Relaxed surfaces of Ba8Nb7O24 (P3m1)

Miller indices refer to the conventional cell with roughly a = 5.9 Å, c = 19.2 Å. A slab's termination, or an adsorbate's site, needn't be the most stable one. Unless it was free, the lattice is the bulk crystal's, which may come from another functional.

A (0001) slab with N added as an adsorbate (Ba8NNb7O24), relaxed in RPBE with the first 30 atoms held:
40
Lattice="5.9491 0 0 -2.9745 5.1521 0 0 0 33.2146" pbc="T T F"
Ba 0 3.435 6.681
O 1.547 0.893 6.869
O 4.402 0.893 6.869
O 2.975 3.365 6.869
Nb 2.975 1.717 7.699
Ba 0 0 8.904
O -1.433 2.608 9.22
O 1.433 2.608 9.22
O 0 5.089 9.22
Nb 0 3.435 10.314
Ba 2.975 1.717 11.443
O 0 1.724 11.529
O -1.482 4.29 11.529
O 1.482 4.29 11.529
Nb 0 0 12.686
O 1.467 0.847 13.851
O 4.482 0.847 13.851
O 2.975 3.459 13.851
Ba 0 3.435 14.082
Nb 2.975 1.717 14.981
Ba 0 0 16.327
O 2.975 0.073 16.279
O 1.55 2.54 16.279
O 4.399 2.54 16.279
Nb 2.975 1.717 17.573
Ba 0 3.435 18.549
O 1.465 0.846 18.65
O 4.484 0.846 18.65
O 2.975 3.461 18.65
Nb 0 0 19.982
O 1.547 4.214 20.806
O -0.11 1.633 20.907
O -1.49 4.364 21.01
Ba 2.919 1.811 21.274
Nb -0.022 3.639 22.561
O 3.594 0.141 23.129
O 1.229 2.468 23.251
O 4.318 2.625 23.443
Ba -0.156 0.469 24.169
N -1.201 3.759 24.177

A (0001) slab with N added as an adsorbate (Ba8NNb7O24), relaxed in RPBE with the first 30 atoms held:
40
Lattice="5.9491 0 0 -2.9745 5.1521 0 0 0 33.2146" pbc="T T F"
Ba 0 3.435 6.681
O 1.547 0.893 6.869
O 4.402 0.893 6.869
O 2.975 3.365 6.869
Nb 2.975 1.717 7.699
Ba 0 0 8.904
O -1.433 2.608 9.22
O 1.433 2.608 9.22
O 0 5.089 9.22
Nb 0 3.435 10.314
Ba 2.975 1.717 11.443
O 0 1.724 11.529
O -1.482 4.29 11.529
O 1.482 4.29 11.529
Nb 0 0 12.686
O 1.467 0.847 13.851
O 4.482 0.847 13.851
O 2.975 3.459 13.851
Ba 0 3.435 14.082
Nb 2.975 1.717 14.981
Ba 0 0 16.327
O 2.975 0.073 16.279
O 1.55 2.54 16.279
O 4.399 2.54 16.279
Nb 2.975 1.717 17.573
Ba 0 3.435 18.549
O 1.465 0.846 18.65
O 4.484 0.846 18.65
O 2.975 3.461 18.65
Nb 0 0 19.982
O 0.009 1.656 20.948
O -1.534 4.32 20.928
O 1.545 4.317 20.948
Ba 2.998 1.704 21.171
Nb -0.06 3.469 22.587
O 2.951 0.039 23.213
O 1.611 2.505 23.207
O 4.416 2.577 23.213
Ba 5.731 0.126 23.854
N 0.916 2.906 24.367

A (0001) slab with OH added as an adsorbate (Ba8HNb7O25), relaxed in RPBE with the first 30 atoms held:
41
Lattice="5.9491 0 0 -2.9745 5.1521 0 0 0 33.2146" pbc="T T F"
Ba 0 3.435 6.681
O 1.547 0.893 6.869
O 4.402 0.893 6.869
O 2.975 3.365 6.869
Nb 2.975 1.717 7.699
Ba 0 0 8.904
O -1.433 2.608 9.22
O 1.433 2.608 9.22
O 0 5.089 9.22
Nb 0 3.435 10.314
Ba 2.975 1.717 11.443
O 0 1.724 11.529
O -1.482 4.29 11.529
O 1.482 4.29 11.529
Nb 0 0 12.686
O 1.467 0.847 13.851
O 4.482 0.847 13.851
O 2.975 3.459 13.851
Ba 0 3.435 14.082
Nb 2.975 1.717 14.981
Ba 0 0 16.327
O 2.975 0.073 16.279
O 1.55 2.54 16.279
O 4.399 2.54 16.279
Nb 2.975 1.717 17.573
Ba 0 3.435 18.549
O 1.465 0.846 18.65
O 4.484 0.846 18.65
O 2.975 3.461 18.65
Nb 0 0 19.982
O 0.086 1.687 20.854
O -1.557 4.235 20.855
O 1.47 4.382 20.856
Ba 2.976 1.718 21.499
Nb 0.002 3.436 22.531
O -1.179 2.284 23.326
O 1.589 2.986 23.329
O -0.404 5.034 23.328
Ba 0.001 0.002 24.496
O -0.006 0.023 26.829
H 0.001 0.04 27.796

A (0001) slab with OH added as an adsorbate (Ba8HNb7O25), relaxed in RPBE with the first 30 atoms held:
41
Lattice="5.9491 0 0 -2.9745 5.1521 0 0 0 33.2146" pbc="T T F"
Ba 0 0 7.159
O -1.428 2.61 7.413
O 1.428 2.61 7.413
O 0 5.083 7.413
Nb 0 3.435 8.247
Ba 2.975 1.717 9.493
O 0 1.678 9.77
O -1.522 4.313 9.77
O 1.522 4.313 9.77
Nb 0 0 10.733
O 1.465 0.846 12.065
O 4.484 0.846 12.065
O 2.975 3.461 12.065
Ba 0 3.435 12.166
Nb 2.975 1.717 13.141
Ba 0 0 14.387
O 2.975 0.073 14.436
O 1.55 2.54 14.436
O 4.399 2.54 14.436
Nb 2.975 1.717 15.734
Ba 0 3.435 16.633
O 1.467 0.847 16.864
O 4.482 0.847 16.864
O 2.975 3.459 16.864
Nb 0 0 18.029
O 0 1.724 19.186
O -1.482 4.29 19.186
O 1.482 4.29 19.186
Ba 2.975 1.717 19.271
Nb 0 3.435 20.401
O -1.414 2.528 21.346
O 1.493 2.664 21.347
O -0.079 5.111 21.345
Ba -0.002 0.002 22.005
Nb 2.972 1.721 23.04
O 4.16 0.576 23.832
O 1.388 1.262 23.835
O 3.368 3.32 23.836
Ba -0.001 3.438 24.992
O 0.018 3.427 27.325
H 0.027 3.448 28.292

A (0001) slab with CO added as an adsorbate (Ba8CNb7O25), relaxed in RPBE with the first 30 atoms held:
41
Lattice="5.9491 0 0 -2.9745 5.1521 0 0 0 33.2146" pbc="T T F"
Ba 0 3.435 6.681
O 1.547 0.893 6.869
O 4.402 0.893 6.869
O 2.975 3.365 6.869
Nb 2.975 1.717 7.699
Ba 0 0 8.904
O -1.433 2.608 9.22
O 1.433 2.608 9.22
O 0 5.089 9.22
Nb 0 3.435 10.314
Ba 2.975 1.717 11.443
O 0 1.724 11.529
O -1.482 4.29 11.529
O 1.482 4.29 11.529
Nb 0 0 12.686
O 1.467 0.847 13.851
O 4.482 0.847 13.851
O 2.975 3.459 13.851
Ba 0 3.435 14.082
Nb 2.975 1.717 14.981
Ba 0 0 16.327
O 2.975 0.073 16.279
O 1.55 2.54 16.279
O 4.399 2.54 16.279
Nb 2.975 1.717 17.573
Ba 0 3.435 18.549
O 1.465 0.846 18.65
O 4.484 0.846 18.65
O 2.975 3.461 18.65
Nb 0 0 19.982
O -0.1 1.669 20.962
O 1.578 4.231 20.961
O -1.477 4.403 20.963
Ba 2.975 1.719 21.299
Nb 0.001 3.437 22.494
O 1.24 2.344 23.321
O -1.564 2.909 23.324
O 0.327 5.055 23.324
Ba 0.003 0.003 23.822
C 0.225 0.11 27.056
O 0.344 0.166 28.197

A (0001) slab with CO added as an adsorbate (Ba8CNb7O25), relaxed in RPBE with the first 30 atoms held:
41
Lattice="5.9491 0 0 -2.9745 5.1521 0 0 0 33.2146" pbc="T T F"
Ba 0 0 7.159
O -1.428 2.61 7.413
O 1.428 2.61 7.413
O 0 5.083 7.413
Nb 0 3.435 8.247
Ba 2.975 1.717 9.493
O 0 1.678 9.77
O -1.522 4.313 9.77
O 1.522 4.313 9.77
Nb 0 0 10.733
O 1.465 0.846 12.065
O 4.484 0.846 12.065
O 2.975 3.461 12.065
Ba 0 3.435 12.166
Nb 2.975 1.717 13.141
Ba 0 0 14.387
O 2.975 0.073 14.436
O 1.55 2.54 14.436
O 4.399 2.54 14.436
Nb 2.975 1.717 15.734
Ba 0 3.435 16.633
O 1.467 0.847 16.864
O 4.482 0.847 16.864
O 2.975 3.459 16.864
Nb 0 0 18.029
O 0 1.724 19.186
O -1.482 4.29 19.186
O 1.482 4.29 19.186
Ba 2.975 1.717 19.271
Nb 0 3.435 20.401
O 1.398 2.528 21.468
O -1.484 2.677 21.47
O 0.086 5.096 21.472
Ba -0.001 0.003 21.817
Nb 2.974 1.721 22.999
O 1.704 0.667 23.832
O 4.521 1.152 23.835
O 2.693 3.348 23.831
Ba -0.002 3.439 24.156
C -0.174 4.378 27.403
O -0.275 4.932 28.399
